Relaxed crystal structures

Hf2Ru3Sb2 (R3m), relaxed in optB86b-vdW:
{"group": "R3m", "cell": {"a": 4.482, "c": 21.844}, "sites": [["Hf", "3a", 0, 0, 0], ["Ru", "3a", 0, 0, 0.1261], ["Sb", "3a", 0, 0, 0.2504], ["Ru", "3a", 0, 0, 0.3803], ["Hf", "3a", 0, 0, 0.5072], ["Ru", "3a", 0, 0, 0.6319], ["Sb", "3a", 0, 0, 0.7593]]}

GeRuTe (Pmn21), relaxed in optB86b-vdW:
{"group": "Pmn2_1", "cell": {"a": 3.122, "b": 5.789, "c": 6.497}, "sites": [["Ru", "2a", 0, 0.758, 0], ["Ge", "2a", 0, 0.9465, 0.3371], ["Te", "2a", 0, 0.5817, 0.6216]]}

RuBi2Sb2I2 (Cm), relaxed in optB86b-vdW:
{"group": "Im", "cell": {"a": 11.7, "b": 6.724, "c": 11.771, "beta": 90.18}, "sites": [["Ru", "4b", 0, 0.21, 0], ["Sb", "2a", 0.0877, 0, 0.1729], ["Sb", "2a", 0.1731, 0, 0.911], ["Bi", "2a", 0.8166, 0, 0.093], ["Bi", "2a", 0.9033, 0, 0.8178], ["Sb", "2a", 0.6606, 0, 0.5632], ["Sb", "2a", 0.4351, 0, 0.6595], ["Bi", "2a", 0.3275, 0, 0.4303], ["Bi", "2a", 0.5675, 0, 0.3292], ["I", "2a", 0.3541, 0, 0.1057], ["I", "2a", 0.8907, 0, 0.354], ["I", "2a", 0.6379, 0, 0.8902], ["I", "2a", 0.1062, 0, 0.6415]]}

RuTeSe (Pca21), relaxed in optB86b-vdW:
{"group": "Pca2_1", "cell": {"a": 6.216, "b": 6.204, "c": 6.219}, "sites": [["Ru", "4a", 0.9944, 0.2585, 0], ["Te", "4a", 0.6238, 0.8708, 0.6227], ["Se", "4a", 0.3753, 0.6227, 0.3739]]}

BiRuIrTeSe2 (Pc), relaxed in optB86b-vdW:
{"group": "Pa", "cell": {"a": 6.294, "b": 6.279, "c": 6.289, "beta": 91.63}, "sites": [["Ru", "2a", 0.992, 0.2593, 0], ["Ir", "2a", 0.0112, 0.7331, 0.489], ["Bi", "2a", 0.6293, 0.8723, 0.6213], ["Te", "2a", 0.3748, 0.1283, 0.1166], ["Se", "2a", 0.3763, 0.625, 0.3652], ["Se", "2a", 0.6236, 0.3807, 0.869]]}

RuOsTe2S2 (Pc), relaxed in optB86b-vdW:
{"group": "Pa", "cell": {"a": 6.064, "b": 6.048, "c": 6.072, "beta": 90.06}, "sites": [["Ru", "2a", 0.988, 0.2693, 0], ["Os", "2a", 0.0158, 0.7305, 0.5006], ["Te", "2a", 0.6242, 0.8652, 0.6198], ["Te", "2a", 0.38, 0.1345, 0.1174], ["S", "2a", 0.38, 0.622, 0.3762], ["S", "2a", 0.6223, 0.3777, 0.8729]]}

RuPoSe (Pca21), relaxed in optB86b-vdW:
{"group": "Pca2_1", "cell": {"a": 6.341, "b": 6.329, "c": 6.344}, "sites": [["Ru", "4a", 0.9857, 0.2696, 0], ["Po", "4a", 0.6263, 0.8703, 0.6225], ["Se", "4a", 0.374, 0.6183, 0.3694]]}

BiRu3IrTe3Se4 (R3), relaxed in optB86b-vdW:
{"group": "R3", "cell": {"a": 8.898, "c": 10.67}, "sites": [["Ir", "3a", 0, 0, 0.007], ["Bi", "3a", 0, 0, 0.3694], ["Se", "3a", 0, 0, 0.6228], ["Ru", "9b", 0.1796, 0.3443, 0.3302], ["Te", "9b", 0.9973, 0.2525, 0.8747], ["Se", "9b", 0.9985, 0.7438, 0.1258]]}

Ru2Te2SeS (P21), relaxed in optB86b-vdW:
{"group": "P112_1", "cell": {"a": 6.139, "b": 6.125, "c": 6.146, "gamma": 89.2}, "sites": [["Ru", "2a", 0.9861, 0.2605, 0], ["Ru", "2a", 0.4953, 0.7329, 0.0072], ["Te", "2a", 0.6222, 0.8655, 0.6239], ["S", "2a", 0.3796, 0.6254, 0.3807], ["Te", "2a", 0.1228, 0.1298, 0.6239], ["Se", "2a", 0.8737, 0.3802, 0.3756]]}

BiRuIrTeSeS (P21), relaxed in optB86b-vdW:
{"group": "P112_1", "cell": {"a": 6.205, "b": 6.195, "c": 6.215, "gamma": 90.86}, "sites": [["Ru", "2a", 0.9771, 0.2606, 0], ["Ir", "2a", 0.4951, 0.7224, 0.0174], ["Bi", "2a", 0.6284, 0.8699, 0.6298], ["S", "2a", 0.3795, 0.6248, 0.3851], ["Te", "2a", 0.1233, 0.1308, 0.6307], ["Se", "2a", 0.8766, 0.381, 0.378]]}
